Relaxed crystal structures

UCr4C4 (I4/m), relaxed in r2SCAN:
{"group": "I4/m", "cell": {"a": 7.907, "c": 3.127}, "sites": [["U", "2a", 0, 0, 0], ["Cr", "8h", 0.1768, 0.3662, 0], ["C", "8h", 0.4027, 0.2607, 0]]}

UCr4C4 (I4/m), no spin, relaxed in r2SCAN:
{"group": "I4/m", "cell": {"a": 7.914, "c": 3.005}, "sites": [["U", "2a", 0, 0, 0], ["Cr", "8h", 0.1795, 0.3645, 0], ["C", "8h", 0.4034, 0.2632, 0]]}

UW4C4 (I4/m), relaxed in r2SCAN:
{"group": "I4/m", "cell": {"a": 8.374, "c": 3.157}, "sites": [["U", "2a", 0, 0, 0], ["W", "8h", 0.1713, 0.3729, 0], ["C", "8h", 0.4018, 0.2803, 0]]}

UW4C4 (I4/m), relaxed in PBE:
{"group": "I4/m", "cell": {"a": 8.383, "c": 3.14}, "sites": [["U", "2a", 0, 0, 0], ["W", "8h", 0.1687, 0.3718, 0], ["C", "8h", 0.4033, 0.2841, 0]]}

U5Ge3C (P63/mcm), relaxed in r2SCAN:
{"group": "P6_3/mcm", "cell": {"a": 8.715, "c": 5.933}, "sites": [["U", "4d", "1/3", "2/3", 0], ["U", "6g", 0.2293, 0, 0.25], ["Ge", "6g", 0.6097, 0, 0.25], ["C", "2b", 0, 0, 0]]}

U5Si3C (P63/mcm), relaxed in r2SCAN:
{"group": "P6_3/mcm", "cell": {"a": 8.535, "c": 5.8}, "sites": [["U", "4d", "1/3", "2/3", 0], ["U", "6g", 0.2337, 0, 0.25], ["Si", "6g", 0.6098, 0, 0.25], ["C", "2b", 0, 0, 0]]}

U5Ir3C (P63/mcm), relaxed in r2SCAN:
{"group": "P6_3/mcm", "cell": {"a": 8.256, "c": 6.198}, "sites": [["U", "4d", "1/3", "2/3", 0], ["U", "6g", 0.23, 0, 0.25], ["Ir", "6g", 0.6119, 0, 0.25], ["C", "2b", 0, 0, 0]]}

U5Ni3C (Ama2), relaxed in r2SCAN:
{"group": "Ama2", "cell": {"a": 6.091, "b": 8.475, "c": 12.693}, "sites": [["U", "4a", 0, 0, 0], ["U", "4a", 0, 0, 0.3217], ["U", "4b", 0.25, 0.1039, 0.4883], ["U", "4b", 0.25, 0.111, 0.7491], ["U", "4b", 0.25, 0.268, 0.1314], ["Ni", "4b", 0.25, 0.26, 0.9329], ["Ni", "4b", 0.25, 0.3294, 0.334], ["Ni", "4b", 0.25, 0.3906, 0.6612], ["C", "4a", 0, 0, 0.6178]]}
